Relaxed structures from a DFT study of S on Ge's site at the coherent twin boundary on (111) in Ge (Fd-3m)

They can include metastable forms, forms that only their symmetry keeps from distorting, and reference structures, such as a clean host or a free molecule. Many lattices were held, and may come from another functional. Learned potentials proposed many of the starting structures, and made any amorphous part.

A periodic cell with the fault and a point defect at one site (239 Ge and 1 S atoms), relaxed in r2SCAN:
240
Lattice="12.0491 -6.9566 0 0 13.9131 0 0 0 32.8123" pbc="T T T"
Ge 6.019 -3.475 2.45
Ge 10.032 -3.475 2.443
Ge 4.025 0.01 2.443
Ge 8.036 0 2.447
Ge 2.02 3.478 2.443
Ge 6.033 3.482 2.448
Ge 10.046 3.465 2.442
Ge 0 6.947 2.449
Ge 4.018 6.957 2.447
Ge 8.026 6.966 2.442
S 12.044 6.952 2.448
Ge 2.008 10.421 2.443
Ge 8.029 -4.634 3.273
Ge 2.08 -1.203 3.3
Ge 6.024 -1.159 3.269
Ge 10.041 -1.161 3.27
Ge 4.024 2.323 3.274
Ge 8.035 2.319 3.269
Ge 0 2.399 3.302
Ge 2.009 5.794 3.268
Ge 6.027 5.798 3.269
Ge 9.969 5.755 3.299
Ge 0.002 9.267 3.273
Ge 4.018 9.274 3.271
Ge 8.029 -4.637 5.728
Ge 6.022 -1.16 5.723
Ge 10.043 -1.166 5.724
Ge 0.002 2.315 5.741
Ge 4.023 2.32 5.729
Ge 8.037 2.319 5.723
Ge 2.008 5.79 5.723
Ge 6.03 5.796 5.723
Ge 10.047 5.796 5.74
Ge 0.002 9.264 5.729
Ge 4.015 9.275 5.724
Ge 2.008 12.751 5.74
Ge 8.033 -2.317 6.549
Ge 6.031 1.158 6.549
Ge 10.041 1.154 6.55
Ge 4.021 4.639 6.549
Ge 2.014 8.109 6.549
Ge 6.024 8.114 6.55
Ge 10.038 -5.795 6.551
Ge 2.017 1.16 6.551
Ge 0.002 4.638 6.554
Ge 8.034 4.635 6.552
Ge 0.003 11.583 6.551
Ge 4.021 11.59 6.555
Ge 8.034 -2.321 9.029
Ge 2.011 1.155 9.031
Ge 6.029 1.156 9.03
Ge 10.042 1.154 9.03
Ge 0.003 4.64 9.036
Ge 4.02 4.635 9.029
Ge 8.032 4.632 9.035
Ge 2.012 8.111 9.03
Ge 6.026 8.112 9.03
Ge 10.044 8.112 9.031
Ge 0.003 11.59 9.031
Ge 4.024 11.588 9.037
Ge 4.019 2.315 9.849
Ge 0.002 9.269 9.85
Ge 8.033 9.272 9.85
Ge 6.028 -1.162 9.855
Ge 10.04 -1.163 9.855
Ge 0.002 2.317 9.851
Ge 8.035 2.313 9.854
Ge 2.012 5.793 9.855
Ge 6.025 5.794 9.854
Ge 10.042 5.792 9.851
Ge 4.018 9.269 9.855
Ge 2.012 12.748 9.852
Ge 6.028 -1.162 12.309
Ge 10.041 -1.164 12.309
Ge 0.002 2.314 12.306
Ge 4.018 2.314 12.305
Ge 8.036 2.313 12.309
Ge 2.013 5.793 12.309
Ge 6.026 5.794 12.309
Ge 10.043 5.793 12.306
Ge 0.002 9.271 12.306
Ge 4.018 9.269 12.309
Ge 8.035 9.271 12.305
Ge 2.011 12.749 12.307
Ge 10.042 -3.484 13.123
Ge 4.018 -0.005 13.124
Ge 8.034 -0.004 13.129
Ge 2.01 3.473 13.123
Ge 6.026 3.474 13.122
Ge 10.043 3.473 13.124
Ge 0.001 6.951 13.122
Ge 4.018 6.952 13.129
Ge 8.035 6.952 13.123
Ge 2.009 10.43 13.124
Ge 6.026 10.43 13.122
Ge 0.002 13.908 13.124
Ge 10.042 -3.483 15.581
Ge 4.017 -0.004 15.581
Ge 8.033 -0.003 15.585
Ge 2.009 3.474 15.581
Ge 6.026 3.474 15.58
Ge 10.042 3.474 15.581
Ge 0.001 6.952 15.58
Ge 4.018 6.952 15.585
Ge 8.034 6.953 15.581
Ge 2.008 10.431 15.582
Ge 6.025 10.431 15.58
Ge 0.001 13.909 15.582
Ge 8.033 -2.324 16.399
Ge 2.009 1.155 16.4
Ge 6.024 1.156 16.4
Ge 10.042 1.155 16.4
Ge 0 4.633 16.398
Ge 4.017 4.632 16.399
Ge 8.033 4.633 16.398
Ge 2.007 8.111 16.399
Ge 6.025 8.112 16.4
Ge 10.041 8.111 16.4
Ge 0 11.59 16.4
Ge 4.016 11.59 16.398
Ge 8.032 -2.323 18.856
Ge 2.008 1.157 18.857
Ge 6.023 1.158 18.857
Ge 10.042 1.157 18.856
Ge 0 4.634 18.856
Ge 4.017 4.634 18.856
Ge 8.033 4.635 18.856
Ge 2.007 8.113 18.856
Ge 6.025 8.114 18.856
Ge 10.041 8.113 18.857
Ge 0 11.591 18.858
Ge 4.016 11.592 18.856
Ge 6.023 -1.162 19.672
Ge 10.039 -1.163 19.671
Ge -0.001 2.316 19.674
Ge 4.015 2.315 19.675
Ge 8.032 2.315 19.672
Ge 2.008 5.793 19.672
Ge 6.024 5.795 19.672
Ge 10.04 5.794 19.674
Ge -0.001 9.272 19.676
Ge 4.015 9.272 19.672
Ge 8.032 9.272 19.675
Ge 2.007 12.75 19.674
Ge 8.032 -4.638 22.13
Ge 2.008 -1.16 22.129
Ge 6.024 -1.159 22.127
Ge 10.04 -1.161 22.126
Ge 0 2.318 22.129
Ge 4.016 2.318 22.13
Ge 8.033 2.319 22.126
Ge 2.008 5.796 22.126
Ge 6.024 5.797 22.126
Ge 10.041 5.797 22.129
Ge 0 9.274 22.131
Ge 4.015 9.275 22.126
Ge 10.04 -3.479 22.95
Ge 8.032 0 22.947
Ge 12.047 -0.004 22.946
Ge 6.025 3.478 22.946
Ge 4.015 6.956 22.947
Ge 8.031 6.955 22.95
Ge 6.021 10.435 22.946
Ge 4.015 -0.002 22.951
Ge 2.007 3.478 22.95
Ge 10.039 3.477 22.95
Ge 12.048 6.956 22.951
Ge 2.007 10.434 22.95
Ge 6.021 -3.475 25.423
Ge 10.04 -3.477 25.428
Ge -0.001 0.002 25.43
Ge 4.016 0.002 25.429
Ge 8.032 0.002 25.426
Ge 2.007 3.48 25.428
Ge 6.025 3.481 25.423
Ge 10.04 3.479 25.428
Ge -0.001 6.955 25.423
Ge 4.016 6.958 25.426
Ge 8.032 6.958 25.428
Ge 2.007 10.436 25.428
Ge 8.03 -4.634 26.245
Ge 6.025 -1.157 26.248
Ge 10.04 -1.157 26.248
Ge 4.018 2.322 26.246
Ge 8.032 2.321 26.248
Ge 2.009 5.8 26.248
Ge 6.024 5.799 26.248
Ge 0 9.274 26.245
Ge 4.016 9.277 26.248
Ge 2.008 -1.157 26.251
Ge 0 2.321 26.25
Ge 10.04 5.799 26.251
Ge 8.028 -4.633 28.699
Ge 12.047 -4.637 28.707
Ge 2.005 -1.158 28.708
Ge 6.024 -1.158 28.704
Ge 10.039 -1.157 28.703
Ge 4.017 2.322 28.7
Ge 8.03 2.32 28.703
Ge 2.008 5.8 28.703
Ge 6.022 5.799 28.703
Ge 10.041 5.799 28.707
Ge -0.001 9.271 28.699
Ge 4.016 9.276 28.703
Ge 10.038 -5.794 29.519
Ge 4.017 -2.317 29.52
Ge 8.032 -2.317 29.521
Ge 2.007 1.161 29.521
Ge 6.023 1.162 29.521
Ge 10.04 1.161 29.52
Ge -0.001 4.641 29.519
Ge 4.016 4.639 29.521
Ge 8.031 4.639 29.519
Ge 2.008 8.118 29.521
Ge 6.024 8.118 29.52
Ge -0.001 11.592 29.519
Ge 10.028 -5.79 31.978
Ge 4.02 -2.32 31.978
Ge 8.031 -2.318 31.98
Ge 2.015 1.164 31.98
Ge 6.025 1.16 31.979
Ge 10.039 1.156 31.978
Ge 0 4.642 31.977
Ge 4.017 4.638 31.979
Ge 8.029 4.636 31.977
Ge 2.008 8.113 31.98
Ge 6.021 8.117 31.978
Ge 0 11.578 31.978
Ge 12.045 6.953 32.718
Ge 6.026 -3.479 32.803
Ge 10.044 -3.472 32.798
Ge 4.019 -0.002 32.798
Ge 8.032 0 32.801
Ge 2.006 3.483 32.798
Ge 6.023 3.478 32.802
Ge 10.035 3.476 32.797
Ge -0.001 6.959 32.802
Ge 4.017 6.957 32.801
Ge 8.028 6.954 32.797
Ge 2.015 10.434 32.798

A periodic cell with the fault and a point defect at one site (239 Ge and 1 S atoms), relaxed in r2SCAN:
240
Lattice="12.0491 -6.9566 0 0 13.9131 0 0 0 32.8123" pbc="T T T"
Ge 10.105 -3.47 0.005
Ge 9.983 3.4 -0.001
Ge 7.937 6.945 -0.002
Ge 2.048 10.484 0.005
S 11.197 6.464 0.339
Ge 4.03 0.014 2.378
Ge 8.021 -0.014 2.443
Ge 12.044 -0.009 2.441
Ge 2.029 3.481 2.378
Ge 6.012 3.47 2.439
Ge 3.999 6.952 2.442
Ge 6.015 10.433 2.441
Ge 10.022 -3.478 2.455
Ge 10.019 3.454 2.457
Ge 8.001 6.948 2.457
Ge 11.974 6.913 2.549
Ge 2 10.417 2.455
Ge 2.033 -1.163 3.209
Ge 0.01 2.341 3.209
Ge 6.006 -1.161 3.254
Ge 10.033 -1.158 3.266
Ge 4.004 2.31 3.258
Ge 8.012 2.301 3.27
Ge 12.035 2.307 3.267
Ge 1.998 5.781 3.255
Ge 5.999 5.786 3.269
Ge 9.966 5.753 3.331
Ge 4.014 9.266 3.266
Ge 8.016 9.268 3.267
Ge 12.04 -4.667 5.688
Ge 6.006 -1.166 5.71
Ge 10.027 -1.167 5.719
Ge 4.008 2.313 5.712
Ge 8.015 2.304 5.725
Ge 12.038 2.31 5.722
Ge 1.994 5.784 5.71
Ge 6.003 5.789 5.725
Ge 4.004 9.266 5.719
Ge 8.02 9.269 5.722
Ge 1.979 12.76 5.688
Ge 9.999 5.773 5.772
Ge 8.017 -2.323 6.539
Ge 12.036 -2.338 6.523
Ge 6.009 1.148 6.544
Ge 2.002 1.155 6.534
Ge 10.03 1.152 6.546
Ge 4 4.629 6.545
Ge 12.036 4.631 6.541
Ge 1.997 8.103 6.539
Ge 6.013 8.109 6.545
Ge 10.028 8.108 6.541
Ge 3.993 11.592 6.522
Ge 7.995 4.615 6.57
Ge 8.024 -2.321 9.018
Ge 12.042 -2.33 9.008
Ge 2 1.154 9.016
Ge 6.016 1.154 9.022
Ge 10.035 1.156 9.024
Ge 4.008 4.633 9.023
Ge 8.017 4.629 9.041
Ge 12.047 4.634 9.021
Ge 2.003 8.11 9.018
Ge 6.019 8.113 9.023
Ge 10.037 8.115 9.021
Ge 4.003 11.594 9.008
Ge 12.044 -4.642 9.844
Ge 6.013 -1.165 9.839
Ge 10.036 -1.166 9.838
Ge 4.008 2.314 9.842
Ge 12.045 2.315 9.842
Ge 1.998 5.79 9.839
Ge 10.033 5.793 9.84
Ge 4.009 9.274 9.838
Ge 8.027 9.274 9.842
Ge 2.002 12.751 9.844
Ge 8.024 2.309 9.852
Ge 6.012 5.795 9.852
Ge 8.034 -4.637 12.298
Ge 2.009 -1.158 12.301
Ge 6.023 -1.161 12.296
Ge 10.043 -1.161 12.296
Ge 0.002 2.32 12.301
Ge 4.015 2.318 12.299
Ge 8.032 2.316 12.305
Ge 2.006 5.797 12.297
Ge 6.022 5.799 12.305
Ge 10.041 5.798 12.297
Ge 0.001 9.277 12.299
Ge 4.016 9.278 12.296
Ge 6.025 -3.478 13.116
Ge 10.042 -3.478 13.118
Ge 0 0 13.117
Ge 4.017 0 13.119
Ge 8.032 -0.004 13.116
Ge 2.009 3.479 13.119
Ge 6.023 3.478 13.118
Ge 10.041 3.478 13.117
Ge 0 6.957 13.116
Ge 4.013 6.959 13.117
Ge 8.033 6.957 13.117
Ge 2.009 10.436 13.118
Ge 6.032 -3.473 15.575
Ge 10.048 -3.474 15.577
Ge 0.007 0.004 15.576
Ge 4.023 0.004 15.577
Ge 8.04 0.002 15.576
Ge 2.015 3.483 15.578
Ge 6.03 3.482 15.577
Ge 10.048 3.483 15.576
Ge 0.008 6.961 15.576
Ge 4.021 6.962 15.576
Ge 8.04 6.961 15.576
Ge 2.015 10.439 15.577
Ge 10.047 -5.793 16.396
Ge 4.023 -2.315 16.396
Ge 8.04 -2.315 16.397
Ge 2.015 1.163 16.396
Ge 6.031 1.162 16.396
Ge 10.048 1.162 16.393
Ge 0.006 4.642 16.396
Ge 4.022 4.643 16.396
Ge 8.039 4.642 16.394
Ge 2.015 8.121 16.398
Ge 6.03 8.121 16.394
Ge 0.007 11.598 16.396
Ge 10.053 -5.79 18.854
Ge 4.028 -2.312 18.855
Ge 8.045 -2.311 18.856
Ge 2.02 1.167 18.855
Ge 6.037 1.166 18.855
Ge 10.054 1.165 18.852
Ge 0.011 4.644 18.855
Ge 4.027 4.646 18.855
Ge 8.044 4.645 18.853
Ge 2.021 8.123 18.857
Ge 6.035 8.125 18.852
Ge 0.012 11.601 18.855
Ge 8.044 -4.63 19.672
Ge 2.019 -1.153 19.673
Ge 6.035 -1.154 19.674
Ge 10.053 -1.153 19.676
Ge 0.011 2.325 19.673
Ge 4.028 2.326 19.673
Ge 8.046 2.325 19.669
Ge 2.018 5.804 19.675
Ge 6.036 5.807 19.669
Ge 10.052 5.804 19.672
Ge 0.012 9.282 19.672
Ge 4.028 9.283 19.676
Ge 8.05 -4.627 22.128
Ge 6.04 -1.152 22.131
Ge 2.024 -1.149 22.129
Ge 10.058 -1.149 22.134
Ge 0.016 2.329 22.129
Ge 4.035 2.33 22.129
Ge 8.052 2.327 22.123
Ge 2.021 5.807 22.132
Ge 6.041 5.811 22.123
Ge 10.057 5.807 22.128
Ge 0.017 9.286 22.128
Ge 4.033 9.286 22.134
Ge 6.047 3.492 22.939
Ge 10.058 3.488 22.949
Ge 8.049 6.968 22.948
Ge 6.044 -3.471 22.958
Ge 10.057 -3.47 22.954
Ge 0.015 0.009 22.951
Ge 4.032 0.01 22.952
Ge 8.047 0.009 22.95
Ge 2.024 3.488 22.952
Ge 0.015 6.971 22.959
Ge 4.031 6.965 22.951
Ge 2.023 10.446 22.954
Ge 6.05 -3.47 25.442
Ge 10.067 -3.47 25.434
Ge 0.022 0.014 25.43
Ge 4.035 0.016 25.43
Ge 8.05 0.01 25.429
Ge 2.031 3.488 25.43
Ge 6.051 3.494 25.414
Ge 10.061 3.489 25.428
Ge 0.019 6.975 25.442
Ge 4.033 6.967 25.429
Ge 8.051 6.97 25.428
Ge 2.028 10.454 25.435
Ge 10.06 -1.148 26.25
Ge 4.051 2.339 26.242
Ge 8.054 2.331 26.245
Ge 6.046 5.811 26.245
Ge 10.061 5.81 26.242
Ge 4.035 9.287 26.25
Ge 8.065 -4.631 26.267
Ge 2.029 -1.141 26.261
Ge 6.043 -1.148 26.254
Ge 0.026 2.329 26.261
Ge 2.027 5.808 26.254
Ge 0.021 9.301 26.268
Ge 8.071 -4.633 28.736
Ge 10.067 -1.152 28.703
Ge 2.049 -1.085 28.717
Ge 6.037 -1.149 28.711
Ge 0.086 2.316 28.717
Ge 4.044 2.334 28.69
Ge 8.052 2.322 28.7
Ge 2.024 5.803 28.711
Ge 6.038 5.812 28.7
Ge 10.043 5.798 28.697
Ge 0.023 9.305 28.736
Ge 4.036 9.293 28.703
Ge 10.118 -5.805 29.517
Ge 4.025 -2.305 29.527
Ge 8.054 -2.305 29.523
Ge 6.047 1.174 29.521
Ge 10.06 1.168 29.522
Ge 0.017 4.638 29.527
Ge 4.041 4.649 29.521
Ge 8.038 4.641 29.522
Ge 2.031 8.128 29.523
Ge 6.042 8.128 29.522
Ge 0.032 11.664 29.517
Ge 2.088 1.205 29.62
Ge 8.052 -2.355 31.978
Ge 4.045 -2.247 31.986
Ge 6.04 1.148 31.978
Ge 10.032 1.101 31.977
Ge 11.992 4.53 31.985
Ge 0.078 4.625 31.986
Ge 8.02 4.63 31.98
Ge 4.015 4.655 31.978
Ge 1.987 8.149 31.978
Ge 5.97 8.136 31.976
Ge 9.921 8.119 31.986
Ge 1.776 1.024 32.064
Ge 3.969 0.096 32.731
Ge 2.069 3.387 32.731
Ge 6.02 -3.47 32.796
Ge 8.033 -0.035 32.798
Ge 6.018 3.474 32.79
Ge 0.006 6.948 32.797
Ge 3.987 6.973 32.798

A periodic cell with the fault and a point defect at one site (239 Ge and 1 S atoms), relaxed in r2SCAN:
240
Lattice="12.0491 -6.9566 0 0 13.9131 0 0 0 32.8123" pbc="T T T"
S 0.009 0 -0.003
Ge 4.027 -0.011 -0.002
Ge 2.005 3.49 -0.002
Ge 10.029 3.476 -0.003
Ge 2.023 10.429 -0.003
Ge 6.025 -3.478 2.447
Ge 8.035 -0.001 2.45
Ge 6.027 3.477 2.448
Ge 0.003 6.953 2.447
Ge 10.036 -3.479 2.453
Ge 0.007 -0.001 2.537
Ge 4.024 0.002 2.455
Ge 2.015 3.48 2.455
Ge 10.043 3.471 2.453
Ge 4.018 6.954 2.45
Ge 8.031 6.959 2.453
Ge 2.009 10.426 2.454
Ge 8.03 -4.637 3.273
Ge 2.026 -1.17 3.273
Ge 6.031 -1.162 3.272
Ge 10.043 -1.158 3.27
Ge 0.002 2.333 3.271
Ge 4.022 2.32 3.274
Ge 8.033 2.316 3.271
Ge 2.011 5.799 3.272
Ge 6.025 5.794 3.271
Ge 10.033 5.79 3.269
Ge 0.002 9.269 3.273
Ge 4.022 9.272 3.271
Ge 6.026 -1.163 5.728
Ge 10.041 -1.161 5.726
Ge 0 2.319 5.728
Ge 4.017 2.316 5.729
Ge 8.032 2.317 5.727
Ge 2.008 5.795 5.728
Ge 6.025 5.794 5.727
Ge 10.041 5.794 5.726
Ge 0.001 9.272 5.728
Ge 4.017 9.272 5.727
Ge 8.032 9.273 5.728
Ge 2.012 12.749 5.729
Ge 10.043 -5.8 6.543
Ge 8.034 -2.32 6.548
Ge 2.007 1.156 6.544
Ge 6.026 1.157 6.548
Ge 10.041 1.157 6.547
Ge 4.018 4.636 6.547
Ge 2.01 8.113 6.548
Ge 6.025 8.113 6.548
Ge 0.001 11.594 6.543
Ge 0 4.642 6.553
Ge 8.03 4.633 6.552
Ge 4.023 11.587 6.554
Ge 10.043 -5.799 9.023
Ge 4.021 -2.323 9.031
Ge 8.034 -2.32 9.026
Ge 2.009 1.158 9.024
Ge 6.026 1.158 9.026
Ge 10.041 1.157 9.026
Ge 0.001 4.64 9.031
Ge 4.018 4.636 9.026
Ge 8.031 4.634 9.03
Ge 2.01 8.114 9.026
Ge 6.024 8.114 9.026
Ge 0.001 11.593 9.023
Ge 6.026 -1.16 9.849
Ge 10.04 -1.161 9.849
Ge 0 2.318 9.845
Ge 4.016 2.317 9.845
Ge 8.033 2.316 9.849
Ge 2.01 5.796 9.849
Ge 6.024 5.796 9.849
Ge 10.04 5.795 9.845
Ge 0 9.273 9.844
Ge 4.016 9.272 9.85
Ge 8.032 9.273 9.844
Ge 2.009 12.751 9.845
Ge 8.035 -4.639 12.3
Ge 2.009 -1.16 12.3
Ge 6.027 -1.16 12.303
Ge 10.041 -1.16 12.303
Ge 0.002 2.318 12.3
Ge 4.018 2.318 12.3
Ge 8.035 2.317 12.303
Ge 2.011 5.796 12.303
Ge 6.026 5.797 12.303
Ge 10.043 5.796 12.3
Ge 0.002 9.275 12.3
Ge 4.018 9.273 12.303
Ge 6.026 -3.48 13.117
Ge 10.042 -3.48 13.118
Ge 0.001 -0.001 13.118
Ge 4.017 -0.002 13.118
Ge 8.034 -0.001 13.122
Ge 2.009 3.477 13.118
Ge 6.026 3.477 13.117
Ge 10.042 3.477 13.118
Ge 0.001 6.955 13.117
Ge 4.017 6.955 13.122
Ge 8.034 6.955 13.118
Ge 2.009 10.434 13.118
Ge 6.026 -3.479 15.575
Ge 10.043 -3.479 15.576
Ge 0.002 -0.001 15.576
Ge 4.018 -0.001 15.576
Ge 8.034 -0.001 15.579
Ge 2.01 3.477 15.576
Ge 6.026 3.478 15.575
Ge 10.043 3.478 15.576
Ge 0.002 6.956 15.575
Ge 4.018 6.956 15.579
Ge 8.035 6.956 15.576
Ge 2.01 10.434 15.576
Ge 10.042 -5.798 16.394
Ge 4.017 -2.32 16.393
Ge 8.034 -2.321 16.394
Ge 2.009 1.158 16.394
Ge 6.025 1.159 16.394
Ge 10.043 1.159 16.394
Ge 0.001 4.636 16.393
Ge 4.018 4.636 16.394
Ge 8.034 4.637 16.393
Ge 2.008 8.115 16.394
Ge 6.026 8.115 16.394
Ge 0.001 11.593 16.394
Ge 10.043 -5.798 18.851
Ge 4.019 -2.319 18.851
Ge 8.035 -2.321 18.85
Ge 2.011 1.159 18.852
Ge 6.027 1.16 18.851
Ge 10.044 1.159 18.851
Ge 0.003 4.637 18.851
Ge 4.019 4.636 18.851
Ge 8.036 4.637 18.851
Ge 2.01 8.116 18.851
Ge 6.028 8.116 18.851
Ge 0.003 11.593 18.852
Ge 8.035 -4.639 19.669
Ge 2.01 -1.16 19.669
Ge 6.027 -1.16 19.667
Ge 10.042 -1.161 19.666
Ge 0.002 2.317 19.668
Ge 4.018 2.318 19.67
Ge 8.035 2.318 19.668
Ge 2.011 5.796 19.667
Ge 6.027 5.796 19.667
Ge 10.044 5.796 19.669
Ge 0.002 9.274 19.67
Ge 4.018 9.274 19.666
Ge 8.036 -4.637 22.125
Ge 2.012 -1.159 22.124
Ge 6.028 -1.158 22.122
Ge 10.044 -1.16 22.121
Ge 0.003 2.319 22.124
Ge 4.02 2.319 22.125
Ge 8.037 2.319 22.122
Ge 2.012 5.797 22.122
Ge 6.028 5.798 22.122
Ge 10.044 5.797 22.124
Ge 0.003 9.275 22.125
Ge 4.019 9.275 22.12
Ge 6.024 -3.477 22.94
Ge 10.044 -3.478 22.945
Ge 0.002 0 22.945
Ge 4.019 -0.001 22.946
Ge 8.036 0 22.943
Ge 2.01 3.479 22.946
Ge 6.028 3.479 22.942
Ge 10.042 3.478 22.946
Ge 0.002 6.954 22.941
Ge 4.019 6.957 22.943
Ge 8.035 6.955 22.946
Ge 2.012 10.435 22.945
Ge 6.025 -3.477 25.417
Ge 10.044 -3.476 25.423
Ge 0.003 0 25.425
Ge 4.02 0 25.424
Ge 8.036 0 25.422
Ge 2.011 3.48 25.423
Ge 6.028 3.479 25.42
Ge 10.043 3.477 25.423
Ge 0.003 6.955 25.418
Ge 4.019 6.957 25.422
Ge 8.034 6.957 25.423
Ge 2.012 10.434 25.423
Ge 8.034 -4.635 26.24
Ge 2.013 -1.159 26.244
Ge 6.029 -1.16 26.244
Ge 10.045 -1.157 26.244
Ge 0.003 2.321 26.243
Ge 4.021 2.32 26.243
Ge 8.035 2.32 26.245
Ge 2.011 5.799 26.244
Ge 6.027 5.797 26.244
Ge 10.043 5.797 26.244
Ge 0.004 9.274 26.242
Ge 4.022 9.276 26.244
Ge 8.032 -4.636 28.699
Ge 2.015 -1.165 28.701
Ge 6.029 -1.16 28.701
Ge 10.041 -1.156 28.701
Ge 0 2.326 28.701
Ge 4.017 2.319 28.703
Ge 8.031 2.316 28.701
Ge 2.01 5.8 28.701
Ge 6.022 5.796 28.701
Ge 10.036 5.793 28.701
Ge 0.002 9.274 28.701
Ge 4.02 9.272 28.701
Ge 10.044 -5.798 29.508
Ge 4.024 -2.322 29.52
Ge 8.038 -2.32 29.522
Ge 2.005 1.156 29.511
Ge 6.022 1.157 29.524
Ge 10.043 1.164 29.524
Ge 0.001 4.644 29.52
Ge 4.015 4.636 29.524
Ge 8.029 4.634 29.52
Ge 2.01 8.119 29.523
Ge 6.03 8.114 29.524
Ge 0.002 11.598 29.511
Ge 9.972 -5.755 31.951
Ge 4.024 -2.324 31.978
Ge 8.036 -2.318 31.979
Ge 2.083 1.201 31.955
Ge 6.025 1.157 31.981
Ge 10.043 1.162 31.981
Ge 0.001 4.644 31.978
Ge 4.016 4.636 31.981
Ge 8.027 4.633 31.978
Ge 2.012 8.116 31.98
Ge 6.029 8.114 31.981
Ge 0.004 11.512 31.955
Ge 6.035 -3.482 32.8
Ge 10.044 -3.466 32.808
Ge 8.033 -0.002 32.804
Ge 6.018 3.473 32.801
Ge 8.027 6.946 32.808
Ge 0.003 6.965 32.8
Ge 4.017 6.955 32.804
